Relaxed structures: Fm-3m MgS(100) on Fm-3m Na2Te(111)

5 cells of MgS(100) on 3 of Na2Te(111), with [001] along [10-1]; the film is strained by +2.5% and −1.4% in the plane and −0.1% along its normal. The learned potential PET-MAD placed the film on the substrate, for up to three pairs of terminations. DFT then relaxed up to 6 Å on each side of the interface, with the rest of the substrate held and the rest of the film rigid, and the same atoms of each slab alone.

The interface (35 Mg, 30 Na, 35 S and 15 Te atoms), relaxed in r2SCAN+rVV10:
115
Lattice="5.1078 0 0 -2.5539 13.2704 0 0 0 50.4" pbc="T T F"
Na 2.556 1.477 6.713
Na 0.002 5.901 6.713
Na 2.556 10.324 6.713
Te 0.004 2.951 7.583
Te 2.558 7.375 7.583
Te 0.004 11.798 7.583
Na 0.007 0.006 8.683
Na 2.561 4.429 8.683
Na 0.007 8.853 8.683
Na -0.005 2.946 10.745
Na 2.549 7.369 10.745
Na -0.004 11.792 10.745
Te 0 0 11.794
Te 2.554 4.423 11.794
Te 0 8.847 11.794
Na 2.554 1.474 12.837
Na 0 5.898 12.837
Na 2.554 10.321 12.837
Na 0 0 14.922
Na 2.554 4.423 14.922
Na 0 8.847 14.922
Te 2.554 1.474 15.964
Te 0 5.898 15.964
Te 2.554 10.321 15.964
Na 0 2.949 17.007
Na 2.554 7.372 17.007
Na 0 11.796 17.007
Na 2.554 1.474 19.092
Na 0 5.898 19.092
Na 2.554 10.321 19.092
Te 0 2.949 20.135
Te 2.554 7.372 20.135
Te 0 11.796 20.135
Na -0.001 8.854 21.142
Na 0.007 0.009 21.211
Na 2.554 4.41 21.186
Na 2.551 7.387 23.207
Na -0.001 2.929 23.274
Na 0.021 11.816 23.255
Te 0.007 8.901 24.237
Te 2.541 4.376 24.311
Te 0.034 0.001 24.49
Na -0.028 5.954 25.037
Na 2.575 10.305 25.211
Na 2.582 1.412 25.274
Mg 0.122 0.206 27.808
S 2.68 0.231 27.963
S 0.147 2.911 28.011
S 2.688 10.743 27.987
S 2.717 5.551 28.138
S 0.153 8.097 28.114
Mg 2.702 2.976 28.223
Mg 0.132 10.764 28.169
Mg 2.707 8.12 28.266
Mg 0.166 5.486 28.356
S 0.138 0.185 30.617
Mg 2.692 0.21 30.59
Mg 0.146 2.791 30.633
Mg 2.694 10.851 30.647
S 2.699 2.848 30.714
Mg 2.708 5.522 30.707
Mg 0.149 8.161 30.681
S 0.141 10.828 30.678
S 0.153 5.487 30.787
S 2.702 8.188 30.754
Mg 0.145 0.199 33.289
S 2.699 0.199 33.289
S 0.145 2.853 33.289
Mg 2.699 2.853 33.289
Mg 0.145 5.508 33.289
S 2.699 5.508 33.289
S 0.145 8.162 33.289
Mg 2.699 8.162 33.289
Mg 0.145 10.816 33.289
S 2.699 10.816 33.289
S 0.145 0.199 35.878
Mg 2.699 0.199 35.878
Mg 0.145 2.853 35.878
S 2.699 2.853 35.878
S 0.145 5.508 35.878
Mg 2.699 5.508 35.878
Mg 0.145 8.162 35.878
S 2.699 8.162 35.878
S 0.145 10.816 35.878
Mg 2.699 10.816 35.878
Mg 0.145 0.199 38.466
S 2.699 0.199 38.466
S 0.145 2.853 38.466
Mg 2.699 2.853 38.466
Mg 0.145 5.508 38.466
S 2.699 5.508 38.466
S 0.145 8.162 38.466
Mg 2.699 8.162 38.466
Mg 0.145 10.816 38.466
S 2.699 10.816 38.466
S 0.145 0.196 41.024
S 2.699 2.85 41.024
S 0.145 5.504 41.024
S 2.699 8.158 41.024
S 0.145 10.812 41.024
Mg 2.699 0.2 41.102
Mg 0.145 2.854 41.102
Mg 2.699 5.508 41.102
Mg 0.145 8.162 41.102
Mg 2.699 10.816 41.102
Mg 0.143 0.2 43.525
Mg 2.697 2.854 43.525
Mg 0.143 5.508 43.525
Mg 2.697 8.163 43.525
Mg 0.143 10.817 43.525
S 2.698 0.196 43.708
S 0.144 2.85 43.708
S 2.698 5.505 43.708
S 0.144 8.159 43.708
S 2.698 10.813 43.708

The strained slab of Fm-3m MgS(100) alone (35 Mg and 35 S atoms), relaxed in r2SCAN+rVV10:
70
Lattice="5.1078 0 0 -2.5539 13.2704 0 0 0 28.8" pbc="T T F"
S 2.7 0.197 6.556
S 0.146 2.851 6.556
S 2.7 5.505 6.556
S 0.146 8.159 6.556
S 2.7 10.813 6.556
Mg 0.146 0.198 6.742
Mg 2.7 2.852 6.742
Mg 0.146 5.506 6.742
Mg 2.7 8.16 6.742
Mg 0.146 10.815 6.742
S 0.146 0.198 9.241
Mg 2.7 0.199 9.176
Mg 0.147 2.853 9.176
S 2.7 2.852 9.241
S 0.147 5.506 9.241
Mg 2.7 5.507 9.176
Mg 0.147 8.161 9.176
S 2.7 8.16 9.241
S 0.147 10.814 9.241
Mg 2.7 10.815 9.176
Mg 0.147 0.202 11.811
S 2.701 0.202 11.811
S 0.147 2.856 11.811
Mg 2.701 2.856 11.811
Mg 0.147 5.51 11.811
S 2.701 5.51 11.811
S 0.147 8.164 11.811
Mg 2.701 8.164 11.811
Mg 0.147 10.818 11.811
S 2.701 10.818 11.811
S 0.147 0.202 14.4
Mg 2.701 0.202 14.4
Mg 0.147 2.856 14.4
S 2.701 2.856 14.4
S 0.147 5.51 14.4
Mg 2.701 5.51 14.4
Mg 0.147 8.164 14.4
S 2.701 8.164 14.4
S 0.147 10.818 14.4
Mg 2.701 10.818 14.4
Mg 0.147 0.202 16.989
S 2.701 0.202 16.989
S 0.147 2.856 16.989
Mg 2.701 2.856 16.989
Mg 0.147 5.51 16.989
S 2.701 5.51 16.989
S 0.147 8.164 16.989
Mg 2.701 8.164 16.989
Mg 0.147 10.818 16.989
S 2.701 10.818 16.989
S 0.147 0.198 19.546
S 2.701 2.852 19.546
S 0.147 5.506 19.546
S 2.701 8.16 19.546
S 0.147 10.814 19.546
Mg 2.701 0.202 19.624
Mg 0.147 2.856 19.624
Mg 2.701 5.511 19.624
Mg 0.147 8.165 19.624
Mg 2.701 10.819 19.624
Mg 0.145 0.203 22.048
Mg 2.699 2.857 22.048
Mg 0.145 5.511 22.048
Mg 2.699 8.165 22.048
Mg 0.146 10.819 22.048
S 2.7 0.199 22.23
S 0.146 2.853 22.23
S 2.7 5.507 22.23
S 0.146 8.161 22.23
S 2.7 10.815 22.23
